Relaxed structures from a DFT study of Mo(NMe2)4 adsorbed on hydroxylated anatase TiO2(001), with 4.7 terminal OH per nm²

They can include metastable forms and reference structures, such as a clean host or a free molecule. Learned potentials proposed many of the starting structures, and made any amorphous part.

A slab (C8H36MoN4O78Ti36), relaxed in r2SCAN+rVV10 with the first 63 atoms held:
163
Lattice="11.3252 0 0 0 11.3252 0 0 0 36" pbc="T T F"
H 8.209 0.358 5
H 1.219 0.565 5.51
H 5.074 3.08 5.616
O 7.602 0.597 5.709
H 11.316 2.146 5.725
O 0.296 0.587 5.818
O 3.492 0.589 5.821
H 3.692 1.567 5.768
H 7.426 2.144 5.76
O 11.254 3.138 5.788
O 4.137 3.077 5.883
O 7.269 3.125 5.881
O 0.017 5.879 6.621
O 3.733 5.895 6.627
O 7.56 5.909 6.598
O 11.28 9.149 6.622
O 3.805 9.166 6.598
O 7.571 9.197 6.658
Ti 11.31 4.165 7.205
Ti 3.755 10.856 7.22
Ti 7.536 10.867 7.233
Ti 3.772 4.221 7.28
Ti 7.527 4.213 7.252
Ti 11.322 10.812 7.269
Ti -0.001 7.499 7.414
Ti 3.772 7.538 7.405
Ti 7.549 7.511 7.417
O 9.453 11.131 7.65
O 5.666 11.151 7.643
O 1.909 3.917 7.657
O 9.411 4.004 7.693
O 5.644 4.198 7.778
O 5.663 7.532 7.775
O 9.434 7.519 7.785
O 1.884 7.566 7.78
O 1.871 10.9 7.752
O 3.765 3.738 9.233
O 7.541 3.722 9.218
O 11.323 3.737 9.187
O 7.551 11.246 9.197
O 11.315 11.25 9.237
O 3.781 11.277 9.204
O 3.774 7.502 9.328
O 7.546 7.479 9.333
O 11.324 7.494 9.337
Ti 1.874 3.714 9.639
Ti 9.431 3.734 9.633
Ti 5.655 11.305 9.639
Ti 9.438 11.298 9.65
Ti 5.659 3.75 9.663
Ti 1.887 7.501 9.727
Ti 5.658 7.518 9.728
Ti 9.437 7.51 9.728
Ti 1.89 11.271 9.658
O 1.877 1.839 10.058
O 5.665 1.846 10.059
O 9.434 1.844 10.06
O 1.883 5.615 10.093
O 5.657 5.631 10.125
O 9.435 5.617 10.103
O 1.894 9.389 10.119
O 5.66 9.404 10.093
O 9.427 9.398 10.096
O 1.923 11.299 11.644
O 5.64 11.284 11.603
O 9.389 11.301 11.628
O 1.893 3.709 11.651
O 5.662 3.721 11.692
O 9.425 3.714 11.682
O 1.876 7.513 11.7
O 5.662 7.527 11.697
O 9.432 7.519 11.697
Ti 5.648 9.408 12.032
Ti 9.483 9.42 12.041
Ti 1.864 1.845 12.074
Ti 5.645 1.828 12.061
Ti 9.429 1.851 12.086
Ti 1.857 5.592 12.083
Ti 5.675 5.595 12.107
Ti 9.457 5.613 12.111
Ti 1.806 9.409 12.054
O 0.007 5.612 12.416
O 3.75 9.424 12.438
O 7.543 9.413 12.433
O 11.306 9.488 12.408
O 0 1.742 12.507
O 3.757 1.831 12.534
O 7.542 1.803 12.497
O 3.797 5.674 12.506
O 7.537 5.66 12.556
O 5.664 1.417 13.958
O 1.92 5.649 14.036
O 1.836 9.516 14.028
O 5.644 9.467 14
O 9.45 9.483 14.02
O 1.894 1.81 14.14
O 9.388 1.772 14.112
O 5.65 5.727 14.124
O 9.444 5.693 14.066
H 10.167 3.752 14.306
Ti 3.737 9.443 14.309
Ti 7.536 9.403 14.313
Ti 3.816 1.437 14.485
Ti 7.54 1.392 14.451
Ti 0.059 1.748 14.523
O 11.114 3.721 14.506
Ti 0.07 5.79 14.523
Ti 3.808 6.044 14.451
Ti 7.579 6.026 14.539
O 11.323 7.581 14.549
Ti 11.286 9.378 14.517
O 3.737 7.743 15
O 7.569 7.753 15.084
O 7.587 11.057 15.124
O 11.282 11.292 15.146
O 3.713 11.09 15.152
O 4.149 2.519 15.885
O 7.099 2.501 15.874
H 6.13 2.523 16.022
H 3.951 3.501 15.976
H 7.457 4.066 16.047
O 3.621 5.037 16.021
O 7.61 5.047 16.019
H 2.73 5.152 16.388
O 0.326 5.658 16.368
H 9.93 3.704 16.477
H 1.56 7.701 16.489
H 1.317 3.638 16.558
N 11.253 2.036 16.675
H 9.39 8.576 16.723
N 0.084 9.218 16.652
H 2.2 9.332 16.741
H 11.306 4.892 16.832
H 2.031 2.085 16.906
H 9.167 2.222 16.997
H 10.58 7.318 17.048
C 1.396 8.644 17.008
C 1.162 2.704 17.102
C 10.076 2.81 17.09
C 10.342 8.37 17.209
Mo 11.286 11.281 17.196
H 8.461 10.313 17.274
H 2.874 0.352 17.425
H 7.762 0.411 18.038
H 10.178 3.128 18.133
H 1.45 8.457 18.086
H 1.131 2.923 18.179
C 8.478 10.916 18.174
H 10.231 8.547 18.286
C 2.654 0.054 18.449
N 9.813 0.117 18.415
N 1.233 11.117 18.64
H 3.242 10.479 18.664
H 8.146 10.311 19.027
H 2.993 0.847 19.127
H 9.028 1.744 19.521
C 9.792 0.964 19.607
H 10.761 1.431 19.769
C 1.023 10.457 19.925
H 1.649 9.561 20.012
H 11.308 10.167 20.047
H 9.538 0.357 20.486
H 1.307 11.13 20.744

A slab (C8H36MoN4O78Ti36), relaxed in r2SCAN+rVV10 with the first 63 atoms held:
163
Lattice="11.3252 0 0 0 11.3252 0 0 0 36" pbc="T T F"
H 8.209 0.358 5
H 1.219 0.565 5.51
H 5.074 3.08 5.616
O 7.602 0.597 5.709
H 11.316 2.146 5.725
O 0.296 0.587 5.818
O 3.492 0.589 5.821
H 3.692 1.567 5.768
H 7.426 2.144 5.76
O 11.254 3.138 5.788
O 4.137 3.077 5.883
O 7.269 3.125 5.881
O 0.017 5.879 6.621
O 3.733 5.895 6.627
O 7.56 5.909 6.598
O 11.28 9.149 6.622
O 3.805 9.166 6.598
O 7.571 9.197 6.658
Ti 11.31 4.165 7.205
Ti 3.755 10.856 7.22
Ti 7.536 10.867 7.233
Ti 3.772 4.221 7.28
Ti 7.527 4.213 7.252
Ti 11.322 10.812 7.269
Ti -0.001 7.499 7.414
Ti 3.772 7.538 7.405
Ti 7.549 7.511 7.417
O 9.453 11.131 7.65
O 5.666 11.151 7.643
O 1.909 3.917 7.657
O 9.411 4.004 7.693
O 5.644 4.198 7.778
O 5.663 7.532 7.775
O 9.434 7.519 7.785
O 1.884 7.566 7.78
O 1.871 10.9 7.752
O 3.765 3.738 9.233
O 7.541 3.722 9.218
O 11.323 3.737 9.187
O 7.551 11.246 9.197
O 11.315 11.25 9.237
O 3.781 11.277 9.204
O 3.774 7.502 9.328
O 7.546 7.479 9.333
O 11.324 7.494 9.337
Ti 1.874 3.714 9.639
Ti 9.431 3.734 9.633
Ti 5.655 11.305 9.639
Ti 9.438 11.298 9.65
Ti 5.659 3.75 9.663
Ti 1.887 7.501 9.727
Ti 5.658 7.518 9.728
Ti 9.437 7.51 9.728
Ti 1.89 11.271 9.658
O 1.877 1.839 10.058
O 5.665 1.846 10.059
O 9.434 1.844 10.06
O 1.883 5.615 10.093
O 5.657 5.631 10.125
O 9.435 5.617 10.103
O 1.894 9.389 10.119
O 5.66 9.404 10.093
O 9.427 9.398 10.096
O 1.857 11.293 11.644
O 5.727 11.31 11.62
O 9.425 11.281 11.607
O 1.887 3.713 11.667
O 5.668 3.721 11.673
O 9.417 3.721 11.684
O 1.899 7.51 11.697
O 5.654 7.526 11.708
O 9.444 7.517 11.69
Ti 5.611 9.424 12.037
Ti 9.455 9.404 12.028
Ti 1.903 1.839 12.075
Ti 5.653 1.848 12.074
Ti 9.435 1.836 12.057
Ti 1.906 5.605 12.097
Ti 5.625 5.599 12.105
Ti 9.438 5.593 12.104
Ti 1.969 9.409 12.056
O 0.021 9.419 12.437
O 7.554 9.412 12.425
O 3.793 9.508 12.404
O 3.786 1.738 12.486
O 0.001 1.811 12.486
O 7.541 1.838 12.535
O 3.782 5.63 12.462
O 11.299 5.641 12.517
O 7.533 5.687 12.537
O 9.455 1.413 13.952
O 1.853 5.723 14.029
O 1.938 9.441 14.025
O 9.449 9.445 13.998
O 5.654 9.557 14.015
O 1.85 1.744 14.096
O 5.67 1.787 14.135
O 9.419 5.782 14.083
O 5.682 5.55 14.163
Ti 0.036 9.405 14.315
Ti 7.56 9.433 14.294
Ti 11.324 1.379 14.432
Ti 7.597 1.428 14.476
Ti 3.825 1.748 14.52
H 2.567 3.728 14.467
O 3.535 3.695 14.484
Ti 7.515 6.037 14.476
Ti 11.312 6.04 14.495
O 3.899 7.587 14.517
Ti 3.821 9.379 14.517
Ti 3.772 5.789 14.551
O 7.488 7.741 15.023
O 0.005 7.742 15.07
O 0.064 11.051 15.142
O 7.538 11.079 15.117
O 3.721 11.293 15.147
O 10.926 2.521 15.841
O 7.956 2.49 15.886
H 9.96 2.519 16.006
H 7.788 3.478 15.964
H 11.287 4.096 16.031
O 0.06 5.084 16.024
O 7.712 5.042 16.062
O 3.266 5.693 16.323
H 5.054 3.812 16.394
H 2.175 7.837 16.436
H 8.563 5.232 16.481
H 2.333 5.58 16.548
N 3.761 9.233 16.649
N 3.912 2.044 16.653
H 5.723 8.443 16.738
H 1.657 9.504 16.721
H 1.792 2.116 16.752
H 2.604 3.685 16.799
H 5.979 2.403 16.933
C 5.031 2.924 17.027
C 2.405 8.752 16.982
C 2.66 2.649 17.128
H 4.442 7.292 17.122
C 4.761 8.329 17.235
Mo 3.945 11.292 17.197
H 6.737 10.169 17.259
H 1.065 0.392 17.611
H 7.537 0.298 17.853
H 4.912 3.27 18.059
H 2.324 8.546 18.055
C 6.786 10.861 18.091
H 2.623 2.639 18.226
N 5.487 0.148 18.322
H 4.893 8.537 18.305
C 1.338 0.061 18.612
N 2.768 11.129 18.72
H 0.765 10.478 18.833
H 7.114 10.324 18.991
H 1.033 0.833 19.329
H 6.343 1.824 19.288
C 5.579 1.058 19.462
H 4.624 1.546 19.645
C 3.059 10.469 19.988
H 2.491 9.535 20.085
H 4.118 10.239 20.069
H 5.873 0.499 20.359
H 2.765 11.115 20.825

A slab (C8H36MoN4O78Ti36), relaxed in r2SCAN+rVV10 with the first 63 atoms held:
163
Lattice="11.3252 0 0 0 11.3252 0 0 0 36" pbc="T T F"
H 8.209 0.358 5
H 1.219 0.565 5.51
H 5.074 3.08 5.616
O 7.602 0.597 5.709
H 11.316 2.146 5.725
O 0.296 0.587 5.818
O 3.492 0.589 5.821
H 3.692 1.567 5.768
H 7.426 2.144 5.76
O 11.254 3.138 5.788
O 4.137 3.077 5.883
O 7.269 3.125 5.881
O 0.017 5.879 6.621
O 3.733 5.895 6.627
O 7.56 5.909 6.598
O 11.28 9.149 6.622
O 3.805 9.166 6.598
O 7.571 9.197 6.658
Ti 11.31 4.165 7.205
Ti 3.755 10.856 7.22
Ti 7.536 10.867 7.233
Ti 3.772 4.221 7.28
Ti 7.527 4.213 7.252
Ti 11.322 10.812 7.269
Ti -0.001 7.499 7.414
Ti 3.772 7.538 7.405
Ti 7.549 7.511 7.417
O 9.453 11.131 7.65
O 5.666 11.151 7.643
O 1.909 3.917 7.657
O 9.411 4.004 7.693
O 5.644 4.198 7.778
O 5.663 7.532 7.775
O 9.434 7.519 7.785
O 1.884 7.566 7.78
O 1.871 10.9 7.752
O 3.765 3.738 9.233
O 7.541 3.722 9.218
O 11.323 3.737 9.187
O 7.551 11.246 9.197
O 11.315 11.25 9.237
O 3.781 11.277 9.204
O 3.774 7.502 9.328
O 7.546 7.479 9.333
O 11.324 7.494 9.337
Ti 1.874 3.714 9.639
Ti 9.431 3.734 9.633
Ti 5.655 11.305 9.639
Ti 9.438 11.298 9.65
Ti 5.659 3.75 9.663
Ti 1.887 7.501 9.727
Ti 5.658 7.518 9.728
Ti 9.437 7.51 9.728
Ti 1.89 11.271 9.658
O 1.877 1.839 10.058
O 5.665 1.846 10.059
O 9.434 1.844 10.06
O 1.883 5.615 10.093
O 5.657 5.631 10.125
O 9.435 5.617 10.103
O 1.894 9.389 10.119
O 5.66 9.404 10.093
O 9.427 9.398 10.096
O 5.644 11.287 11.607
O 9.444 11.296 11.639
O 1.872 3.723 11.676
O 5.671 3.724 11.695
O 9.426 3.726 11.681
O 1.88 7.511 11.672
O 5.665 7.516 11.701
O 9.43 7.508 11.69
O 1.885 11.293 11.656
Ti 1.884 9.411 12.034
Ti 5.659 9.41 12.024
Ti 9.433 9.414 12.023
Ti 5.652 1.831 12.07
Ti 1.884 1.856 12.099
Ti 9.436 1.864 12.089
Ti 1.876 5.61 12.089
Ti 5.67 5.591 12.119
Ti 9.432 5.601 12.121
O 3.77 9.404 12.433
O 7.546 9.416 12.422
O 11.322 9.391 12.429
O 3.767 1.848 12.529
O 7.552 1.808 12.508
O 3.778 5.623 12.531
O 11.32 5.6 12.547
O 11.314 1.824 12.551
O 7.542 5.621 12.585
O 5.666 1.427 13.975
O 1.892 6.039 13.991
O 1.881 9.419 13.999
O 9.434 9.416 13.978
O 5.662 9.462 13.982
O 1.891 1.657 14.078
O 9.408 1.692 14.1
O 5.631 5.781 14.125
O 9.453 5.867 14.079
Ti 3.774 9.418 14.345
Ti 7.546 9.397 14.338
Ti 11.319 9.404 14.341
Ti 3.788 1.4 14.497
Ti 7.539 1.374 14.458
Ti 11.323 1.424 14.516
Ti 0.009 6.096 14.508
Ti 3.772 6.097 14.469
Ti 7.558 6.054 14.56
O 3.809 7.773 15.128
O 7.529 7.769 15.134
O 7.594 11.043 15.145
O 11.299 11.076 15.129
O 11.307 7.792 15.16
O 3.744 11.048 15.161
O 4.061 2.469 15.908
O 7.171 2.496 15.888
H 3.837 3.446 15.941
O 0.253 5.018 15.908
O 3.389 4.952 15.881
O 0.03 2.47 15.998
H 0.117 4.026 15.959
H 7.507 4.053 16.013
O 7.61 5.042 16.006
H 6.215 2.508 16.089
H 2.429 4.941 16.056
H 11.072 2.161 16.931
H 1.602 0.501 17.138
H 9.057 0.85 17.078
H 1.95 10.127 17.453
H 9.14 3.315 17.582
H 3.2 0.029 17.739
H 1.681 3.346 17.719
C 2.127 11.148 17.815
C 9.558 0.685 18.037
H 10.159 11.103 17.951
N 10.418 1.826 18.374
H 3.286 3.546 18.439
C 9.641 3.064 18.522
C 2.214 3.712 18.6
H 2.041 4.794 18.668
H 8.779 0.535 18.795
H 10.306 3.89 18.78
N 1.64 11.305 19.179
H 8.871 2.962 19.296
Mo 0.574 1.509 19.647
N 1.738 3.033 19.798
H 2.286 9.44 19.905
C 2.404 10.509 20.125
H 3.476 10.739 20.072
H 3.605 3.111 20.796
C 2.546 3.349 20.963
H 10.855 10.459 21.064
H 2.057 10.691 21.143
H 2.483 4.42 21.196
N 11.065 1.202 21.349
H 2.195 2.789 21.831
C 10.563 11.231 21.777
H 10.993 3.234 21.865
H 9.469 11.232 21.859
C 10.644 2.272 22.241
H 9.552 2.31 22.335
H 10.968 10.962 22.762
H 11.057 2.123 23.248

A slab (C8H36MoN4O78Ti36), relaxed in r2SCAN+rVV10 with the first 63 atoms held:
163
Lattice="11.3252 0 0 0 11.3252 0 0 0 36" pbc="T T F"
H 8.209 0.358 5
H 1.219 0.565 5.51
H 5.074 3.08 5.616
O 7.602 0.597 5.709
H 11.316 2.146 5.725
O 0.296 0.587 5.818
O 3.492 0.589 5.821
H 3.692 1.567 5.768
H 7.426 2.144 5.76
O 11.254 3.138 5.788
O 4.137 3.077 5.883
O 7.269 3.125 5.881
O 0.017 5.879 6.621
O 3.733 5.895 6.627
O 7.56 5.909 6.598
O 11.28 9.149 6.622
O 3.805 9.166 6.598
O 7.571 9.197 6.658
Ti 11.31 4.165 7.205
Ti 3.755 10.856 7.22
Ti 7.536 10.867 7.233
Ti 3.772 4.221 7.28
Ti 7.527 4.213 7.252
Ti 11.322 10.812 7.269
Ti -0.001 7.499 7.414
Ti 3.772 7.538 7.405
Ti 7.549 7.511 7.417
O 9.453 11.131 7.65
O 5.666 11.151 7.643
O 1.909 3.917 7.657
O 9.411 4.004 7.693
O 5.644 4.198 7.778
O 5.663 7.532 7.775
O 9.434 7.519 7.785
O 1.884 7.566 7.78
O 1.871 10.9 7.752
O 3.765 3.738 9.233
O 7.541 3.722 9.218
O 11.323 3.737 9.187
O 7.551 11.246 9.197
O 11.315 11.25 9.237
O 3.781 11.277 9.204
O 3.774 7.502 9.328
O 7.546 7.479 9.333
O 11.324 7.494 9.337
Ti 1.874 3.714 9.639
Ti 9.431 3.734 9.633
Ti 5.655 11.305 9.639
Ti 9.438 11.298 9.65
Ti 5.659 3.75 9.663
Ti 1.887 7.501 9.727
Ti 5.658 7.518 9.728
Ti 9.437 7.51 9.728
Ti 1.89 11.271 9.658
O 1.877 1.839 10.058
O 5.665 1.846 10.059
O 9.434 1.844 10.06
O 1.883 5.615 10.093
O 5.657 5.631 10.125
O 9.435 5.617 10.103
O 1.894 9.389 10.119
O 5.66 9.404 10.093
O 9.427 9.398 10.096
O 5.647 11.289 11.614
O 9.445 11.295 11.638
O 1.874 3.723 11.677
O 5.67 3.725 11.694
O 9.427 3.726 11.682
O 1.884 7.511 11.672
O 5.662 7.514 11.699
O 9.432 7.508 11.689
O 1.882 11.292 11.655
Ti 1.885 9.411 12.032
Ti 5.657 9.411 12.021
Ti 9.434 9.413 12.021
Ti 5.652 1.837 12.075
Ti 1.885 1.855 12.1
Ti 9.434 1.863 12.087
Ti 1.879 5.609 12.09
Ti 5.669 5.593 12.12
Ti 9.431 5.601 12.12
O 3.769 9.405 12.43
O 7.547 9.406 12.415
O 11.323 9.386 12.429
O 3.766 1.843 12.532
O 7.552 1.809 12.507
O 3.779 5.621 12.537
O 11.321 5.603 12.546
O 11.314 1.824 12.551
O 7.542 5.621 12.588
O 5.668 1.491 13.993
O 1.892 6.038 13.994
O 1.882 9.422 13.999
O 5.661 9.441 13.976
O 9.434 9.424 13.979
O 1.888 1.657 14.08
O 9.41 1.684 14.093
O 5.633 5.785 14.13
O 9.455 5.871 14.076
Ti 3.775 9.415 14.341
Ti 7.544 9.389 14.327
Ti 11.32 9.406 14.338
Ti 3.787 1.409 14.507
Ti 7.544 1.385 14.463
Ti 11.323 1.425 14.515
Ti 0.009 6.102 14.502
Ti 3.772 6.094 14.478
Ti 7.559 6.05 14.563
O 3.804 7.773 15.13
O 7.537 7.767 15.138
O 3.764 11.049 15.148
O 7.565 11.044 15.114
O 11.307 11.08 15.124
O 11.305 7.797 15.163
O 4.009 2.452 15.942
O 7.231 2.479 15.93
H 0.104 4.023 15.922
O 0.242 5.017 15.901
O 3.392 4.953 15.892
O 11.318 2.476 15.994
H 3.818 3.434 15.978
H 7.57 4.048 16.041
O 7.63 5.04 16.009
H 2.434 4.936 16.071
H 6.284 2.497 16.158
H 11.257 2.25 16.975
H 9.501 0.399 17.076
H 1.723 0.54 17.115
H 9.314 9.963 17.127
H 1.979 10.112 17.163
C 9.109 10.896 17.668
H 8.021 11.016 17.73
C 2.136 11.05 17.71
H 3.217 11.215 17.791
H 9.908 3.949 17.938
H 1.019 4.078 18.1
H 9.068 2.526 18.569
N 11.171 2.411 18.66
H 1.935 2.693 18.724
C 9.925 3.185 18.724
C 1.019 3.275 18.845
N 9.698 10.888 18.997
N 1.525 11.012 19.03
H 9.468 8.801 19.278
H 1.878 8.943 19.319
Mo 11.229 0.62 19.48
H 9.819 3.693 19.691
H 1.018 3.742 19.838
C 9.247 9.75 19.783
C 2.031 9.904 19.826
H 8.161 9.797 19.935
H 3.109 10.018 20
H 9.729 9.747 20.762
H 1.53 9.87 20.796
N 11.192 0.891 21.384
H 9.099 0.896 21.515
H 1.951 1.04 21.57
C 9.969 1.069 22.15
C 1.055 1.149 22.181
H 9.899 2.082 22.567
H 1.044 2.163 22.604
H 1.12 0.444 23.021
H 9.931 0.363 22.99

A slab (C8H36MoN4O78Ti36, net moment 0.9 μB), relaxed in r2SCAN+rVV10 with the first 63 atoms held:
163
Lattice="11.3252 0 0 0 11.3252 0 0 0 36" pbc="T T F"
H 8.209 0.358 5
H 1.219 0.565 5.51
H 5.074 3.08 5.616
O 7.602 0.597 5.709
H 11.316 2.146 5.725
O 0.296 0.587 5.818
O 3.492 0.589 5.821
H 3.692 1.567 5.768
H 7.426 2.144 5.76
O 11.254 3.138 5.788
O 4.137 3.077 5.883
O 7.269 3.125 5.881
O 0.017 5.879 6.621
O 3.733 5.895 6.627
O 7.56 5.909 6.598
O 11.28 9.149 6.622
O 3.805 9.166 6.598
O 7.571 9.197 6.658
Ti 11.31 4.165 7.205
Ti 3.755 10.856 7.22
Ti 7.536 10.867 7.233
Ti 3.772 4.221 7.28
Ti 7.527 4.213 7.252
Ti 11.322 10.812 7.269
Ti -0.001 7.499 7.414
Ti 3.772 7.538 7.405
Ti 7.549 7.511 7.417
O 9.453 11.131 7.65
O 5.666 11.151 7.643
O 1.909 3.917 7.657
O 9.411 4.004 7.693
O 5.644 4.198 7.778
O 5.663 7.532 7.775
O 9.434 7.519 7.785
O 1.884 7.566 7.78
O 1.871 10.9 7.752
O 3.765 3.738 9.233
O 7.541 3.722 9.218
O 11.323 3.737 9.187
O 7.551 11.246 9.197
O 11.315 11.25 9.237
O 3.781 11.277 9.204
O 3.774 7.502 9.328
O 7.546 7.479 9.333
O 11.324 7.494 9.337
Ti 1.874 3.714 9.639
Ti 9.431 3.734 9.633
Ti 5.655 11.305 9.639
Ti 9.438 11.298 9.65
Ti 5.659 3.75 9.663
Ti 1.887 7.501 9.727
Ti 5.658 7.518 9.728
Ti 9.437 7.51 9.728
Ti 1.89 11.271 9.658
O 1.877 1.839 10.058
O 5.665 1.846 10.059
O 9.434 1.844 10.06
O 1.883 5.615 10.093
O 5.657 5.631 10.125
O 9.435 5.617 10.103
O 1.894 9.389 10.119
O 5.66 9.404 10.093
O 9.427 9.398 10.096
O 5.647 11.289 11.614
O 9.442 11.295 11.639
O 1.872 3.723 11.677
O 5.669 3.725 11.695
O 9.429 3.726 11.683
O 1.884 7.51 11.674
O 5.661 7.514 11.7
O 9.431 7.507 11.69
O 1.884 11.293 11.655
Ti 1.886 9.41 12.029
Ti 5.656 9.411 12.018
Ti 9.433 9.412 12.018
Ti 5.651 1.837 12.071
Ti 1.888 1.854 12.095
Ti 9.431 1.862 12.082
Ti 1.878 5.609 12.088
Ti 5.669 5.594 12.118
Ti 9.431 5.601 12.118
O 3.769 9.406 12.431
O 7.546 9.405 12.414
O 11.323 9.387 12.427
O 3.765 1.841 12.533
O 7.552 1.809 12.507
O 3.779 5.621 12.54
O 11.321 5.605 12.548
O 11.313 1.816 12.551
O 7.542 5.621 12.591
O 5.668 1.49 13.993
O 1.891 6.035 13.998
O 1.881 9.43 14.001
O 5.661 9.445 13.978
O 9.434 9.428 13.98
O 1.887 1.662 14.083
O 9.41 1.686 14.097
O 5.633 5.787 14.134
O 9.456 5.872 14.08
Ti 3.775 9.419 14.339
Ti 7.543 9.389 14.322
Ti 11.32 9.41 14.331
Ti 3.788 1.411 14.506
Ti 7.542 1.384 14.458
Ti 11.324 1.425 14.501
Ti 0.009 6.108 14.502
Ti 3.773 6.097 14.476
Ti 7.56 6.051 14.563
O 3.802 7.777 15.129
O 7.539 7.768 15.138
O 7.566 11.044 15.112
O 11.304 11.087 15.124
O 11.304 7.804 15.161
O 3.761 11.053 15.155
O 4.014 2.458 15.939
O 7.226 2.475 15.932
H 0.11 4.043 15.926
O 0.24 5.037 15.916
O 3.395 4.958 15.896
O 11.323 2.495 15.987
H 3.821 3.439 15.973
H 7.56 4.047 16.033
O 7.63 5.038 16.012
H 6.276 2.499 16.143
H 2.437 4.943 16.072
H 11.182 2.246 16.935
H 9.439 0.404 17.066
H 9.348 9.961 17.06
H 1.98 10.344 17.148
H 1.697 0.767 17.164
C 9.091 10.863 17.63
H 8 10.923 17.696
C 2.116 11.261 17.732
H 3.192 0.115 17.834
H 9.685 3.853 17.841
H 0.775 4.124 18.13
H 8.884 2.418 18.49
N 10.982 2.429 18.71
C 9.694 3.128 18.663
H 1.722 2.826 18.877
C 0.771 3.361 18.915
N 9.68 10.838 18.96
N 1.491 11.158 19.044
H 9.594 8.733 19.16
H 1.926 9.098 19.27
Mo 11.134 0.645 19.494
H 9.504 3.674 19.596
C 9.305 9.643 19.7
H 8.218 9.61 19.844
C 2.03 10.046 19.813
H 0.685 3.874 19.882
H 3.099 10.201 20.007
H 9.782 9.635 20.683
H 1.517 9.958 20.773
N 11.038 0.844 21.407
H 8.946 0.71 21.487
H 1.78 1.114 21.645
C 9.787 0.934 22.144
C 0.864 1.163 22.235
H 9.641 1.936 22.567
H 0.783 2.169 22.667
H 9.777 0.218 22.977
H 0.951 0.452 23.068
